Relaxed surfaces of SiAsBO6 (P21)

Miller indices refer to the conventional cell with roughly a = 13.6 Å, b = 7.0 Å, c = 4.6 Å, beta = 90.2°. A slab's termination, or an adsorbate's site, needn't be the most stable one. Unless it was free, the lattice is the bulk crystal's, which may come from another functional.

A (100) slab (4 As, 4 B, 24 O and 4 Si atoms), relaxed in r2SCAN+rVV10 with the first 14 atoms held:
36
Lattice="4.5429 0 0 0 6.9529 0 0 0 27.7304" pbc="T T F"
O 0.454 0.792 11.562
O 4.089 4.268 11.732
O 2.213 2.585 12.222
Si 1.075 1.615 12.798
Si 3.375 3.449 12.939
O 4.47 2.433 13.569
O 1.821 0.651 13.908
O 2.731 4.344 14.102
O 4.42 5.91 14.478
B 3.388 5.059 15.13
As 1.145 6.735 15.207
O 2.405 5.873 15.913
O 4.127 4.23 16.113
O 0.453 0.805 16.354
O 3.973 4.36 6.81
O 1.886 2.547 7.455
As 3.358 3.343 7.87
B 1.144 1.833 8.365
O 4.33 2.012 8.461
O 1.723 0.925 9.193
O 2.816 3.986 9.398
O 0.065 5.892 9.708
Si 1.135 6.909 10.347
Si 3.467 5.039 10.454
O 2.33 6.044 10.991
O 2.193 2.391 16.684
As 3.462 3.286 17.335
B 1.17 1.575 17.396
O 0.154 2.412 18.064
O 1.825 0.742 18.361
O 2.782 4.249 18.571
O 0.117 5.644 18.974
B 3.355 5.336 19.232
As 1.132 6.901 19.727
O 2.554 5.989 20.124
O 0.46 0.78 20.907

A (001) slab (12 As, 12 B, 72 O and 12 Si atoms), relaxed in r2SCAN+rVV10:
108
Lattice="6.9529 0 0 0 13.6091 0 0 0 27.7769" pbc="T T F"
O 0.506 1.909 5.101
Si 0.475 1.498 6.546
O 5.002 4.105 6.797
O 5.941 7.592 6.958
O 0.842 0.058 7.175
O 0.593 5.061 7.674
O 0.075 2.408 7.842
As 6.203 3.967 7.836
O 0.651 9.66 7.896
As 6.784 8.138 8.195
B 1.303 5.775 8.583
B 1.61 10.289 8.623
O 1.747 11.635 8.668
Si 1.115 13.132 8.677
O 1.104 7.104 8.856
O 2.236 0.523 9.298
O 2.348 5.138 9.252
O 2.511 9.493 9.338
O 6.608 13 9.398
O 5.909 4.211 9.51
O 5.981 8.648 9.623
O 4.274 2.434 9.652
O 4.486 11.258 9.715
O 4.355 6.91 9.843
Si 3.379 1.228 10.23
B 5.021 3.441 10.352
Si 5.418 12.482 10.355
As 3.351 5.73 10.509
B 5.19 7.897 10.556
As 3.513 10.136 10.561
O 4.394 0.05 10.717
O 4.15 4.397 11.13
O 4.347 8.883 11.291
O 2.576 1.846 11.495
O 5.862 2.795 11.457
O 5.987 7.197 11.579
O 6.023 11.765 11.664
O 2.455 6.436 11.756
O 2.588 10.861 11.758
O 0.85 4.72 12.035
O 0.891 9.162 12.076
O 0.906 13.528 12.066
Si 1.728 1.165 12.66
As 6.764 3.546 12.659
B 1.664 5.717 12.773
As 6.905 7.946 12.789
B 1.71 10.163 12.805
Si 0.069 12.349 12.792
O 0.734 2.282 13.337
O 0.966 11.19 13.426
O 0.865 6.712 13.498
O 2.672 0.61 13.831
O 2.501 5.009 13.76
O 2.504 9.416 13.8
O 6.148 13.056 13.946
O 5.98 4.25 13.977
O 5.978 8.656 14.016
O 4.342 6.954 14.279
O 4.443 2.476 14.351
O 4.21 11.384 14.44
Si 3.546 1.317 14.985
B 5.187 3.502 14.972
As 3.428 5.72 14.988
B 5.141 7.949 15.004
As 3.287 10.119 15.118
Si 5.204 12.501 15.116
O 4.382 0.137 15.711
O 4.368 4.504 15.701
O 4.327 8.945 15.742
O 6.064 2.805 16.018
O 5.932 7.23 16.021
O 2.547 1.9 16.113
O 2.511 6.469 16.197
O 2.385 10.871 16.32
O 6.052 11.819 16.282
O 0.871 4.782 16.486
O 0.674 9.268 16.647
O 0.918 0.006 17.06
As 0.037 3.529 17.216
B 1.713 5.769 17.221
As 6.828 7.935 17.268
Si 1.941 1.184 17.422
B 1.545 10.224 17.425
Si 6.856 12.438 17.546
O 0.879 6.756 17.934
O 1.01 2.407 18.062
O 0.797 11.231 18.125
O 2.504 5.017 18.154
O 2.433 9.455 18.267
O 3.131 0.666 18.379
O 5.987 4.172 18.439
O 5.824 8.528 18.525
O 5.712 13.143 18.479
O 4.58 6.561 18.921
Si 4.592 0.534 19.1
O 5.224 2.031 19.109
B 5.086 3.376 19.154
B 4.779 7.89 19.193
As 3.308 5.528 19.582
O 4.128 4.006 19.881
As 2.726 9.698 19.941
O 3.552 11.258 19.934
O 4.07 8.605 20.103
O 4.318 -0.001 20.602
O 2.465 6.074 20.819
O 1.525 9.561 20.979
Si 3.951 12.168 21.231
O 3.982 11.757 22.676

A (100) slab (8 As, 8 B, 48 O and 8 Si atoms), relaxed in r2SCAN+rVV10 with the first 41 atoms held:
72
Lattice="4.5429 0 0 0 6.9529 0 0 0 41.3395" pbc="T T F"
Si 3.375 3.449 12.939
O 4.47 2.433 13.569
O 1.821 0.651 13.908
O 2.731 4.344 14.102
O 4.42 5.91 14.478
B 3.388 5.059 15.13
As 1.145 6.735 15.207
O 2.405 5.873 15.913
O 4.127 4.23 16.113
O 0.453 0.805 16.354
O 2.176 2.412 16.659
As 3.434 3.314 17.344
B 1.161 1.609 17.362
O 0.136 2.413 18.058
O 1.867 0.789 18.351
O 2.732 4.266 18.552
O 4.463 5.89 18.845
B 3.438 5.085 19.541
As 1.165 6.79 19.559
O 2.423 5.889 20.244
O 4.147 4.282 20.549
O 0.472 0.754 20.79
O 2.195 2.396 20.99
As 3.454 3.258 21.696
B 1.211 1.583 21.773
O 0.179 2.434 22.425
O 1.869 0.868 22.801
O 2.778 4.128 22.995
O 0.129 5.909 23.334
Si 1.224 6.925 23.964
Si 3.525 5.091 24.105
O 2.386 6.061 24.681
O 0.51 0.792 25.171
O 4.146 4.268 25.341
O 2.269 2.585 25.831
Si 1.131 1.615 26.407
Si 3.431 3.449 26.548
O 4.526 2.433 27.178
O 1.878 0.651 27.517
O 2.787 4.344 27.711
O 4.477 5.91 28.087
O 3.961 4.372 6.81
O 1.873 2.564 7.455
As 3.351 3.351 7.868
B 1.133 1.842 8.36
O 4.317 2.011 8.445
O 1.714 0.939 9.191
O 2.822 3.985 9.404
O 0.079 5.885 9.702
Si 1.139 6.913 10.343
Si 3.474 5.044 10.453
O 2.344 6.059 10.98
O 0.459 0.777 11.568
O 4.083 4.286 11.743
O 2.211 2.584 12.224
Si 1.075 1.613 12.8
B 3.442 5.066 28.736
As 1.197 6.741 28.818
O 2.458 5.875 29.518
O 4.181 4.242 29.726
O 0.506 0.815 29.955
O 2.242 2.404 30.291
As 3.514 3.294 30.943
B 1.221 1.585 31.001
O 0.202 2.415 31.672
O 1.878 0.748 31.962
O 2.836 4.255 32.183
O 0.172 5.65 32.581
B 3.41 5.343 32.84
As 1.187 6.909 33.33
O 2.61 6 33.73
O 0.516 0.789 34.511
